Relaxed surfaces of YO2 (C2/m)

Miller indices refer to the conventional cell with roughly a = 6.8 Å, b = 3.7 Å, c = 6.2 Å, beta = 96.1°. A slab's termination, or an adsorbate's site, needn't be the most stable one. Unless it was free, the lattice is the bulk crystal's, which may come from another functional.

A (11-1) slab (12 O and 6 Y atoms), relaxed in r2SCAN:
18
Lattice="3.8381 0 0 1.3668 6.8015 0 0 0 22.9471" pbc="T T F"
O 1.072 1.901 7.779
O 3.913 4.984 8.043
Y 2.985 2.843 8.402
Y 2.464 6.719 8.737
O 1.266 4.664 8.875
O 2.979 0.777 9.482
O 3.043 3.363 10.586
O 2.206 6.405 11.048
Y 1.111 4.3 11.284
Y 3.07 1.312 11.663
O 3.342 6.009 11.899
O 1.138 2.249 12.361
O 1.202 4.835 13.465
O 2.915 0.948 14.072
Y 3.084 5.695 14.21
Y 1.196 2.769 14.545
O 0.268 0.627 14.904
O 3.109 3.711 15.168

A (11-1) slab with H added as an adsorbate (1 H, 24 O and 12 Y atoms, net moment 1 μB), relaxed in r2SCAN with the first 20 atoms held:
37
Lattice="-2.4712 6.8015 0 -7.6761 0 0 0 0 22.9471" pbc="T T F"
O -6.604 1.901 6.529
O -2.766 1.901 6.529
O -7.601 4.984 6.793
O -3.763 4.984 6.793
Y -8.529 2.843 7.152
Y -4.691 2.843 7.152
Y -9.051 6.719 7.487
Y -5.213 6.719 7.487
O -6.41 4.664 7.625
O -2.572 4.664 7.625
O -4.697 0.777 8.232
O -0.859 0.777 8.232
O -8.471 3.363 9.336
O -4.633 3.363 9.336
O -9.308 6.405 9.798
O -5.47 6.405 9.798
Y -6.565 4.3 10.034
Y -2.727 4.3 10.034
Y -4.606 1.312 10.413
Y -0.768 1.312 10.413
O -4.319 5.989 10.611
O -8.166 6.021 10.653
O -2.719 2.296 11.062
O -6.539 2.216 11.164
O -6.443 4.82 12.217
O -2.561 4.854 12.241
O -4.597 0.914 12.735
O -1.144 0.938 12.827
Y -4.54 5.647 12.903
Y -8.348 5.671 13.017
Y -2.546 2.773 13.262
Y -6.417 2.711 13.355
O -3.523 0.632 13.614
O -8.323 3.68 13.942
O -4.506 3.667 13.892
O -6.619 0.586 14.352
H -7.492 0.532 14.748

A (11-1) slab (24 O and 12 Y atoms), relaxed in r2SCAN with the first 20 atoms held:
36
Lattice="-2.4712 6.8015 0 -7.6761 0 0 0 0 22.9471" pbc="T T F"
O -6.604 1.901 6.529
O -2.766 1.901 6.529
O -7.601 4.984 6.793
O -3.763 4.984 6.793
Y -8.529 2.843 7.152
Y -4.691 2.843 7.152
Y -9.051 6.719 7.487
Y -5.213 6.719 7.487
O -6.41 4.664 7.625
O -2.572 4.664 7.625
O -4.697 0.777 8.232
O -0.859 0.777 8.232
O -8.471 3.363 9.336
O -4.633 3.363 9.336
O -9.308 6.405 9.798
O -5.47 6.405 9.798
Y -6.565 4.3 10.034
Y -2.727 4.3 10.034
Y -4.606 1.312 10.413
Y -0.768 1.312 10.413
O -8.172 6.009 10.648
O -4.335 6.009 10.648
O -6.539 2.249 11.112
O -2.701 2.248 11.112
O -6.474 4.835 12.214
O -2.635 4.834 12.214
O -4.763 0.944 12.826
O -0.923 0.944 12.826
Y -8.43 5.692 12.96
Y -4.592 5.693 12.959
Y -6.479 2.769 13.294
Y -2.64 2.769 13.294
O -7.401 0.629 13.647
O -3.563 0.629 13.646
O -8.404 3.709 13.919
O -4.566 3.71 13.918
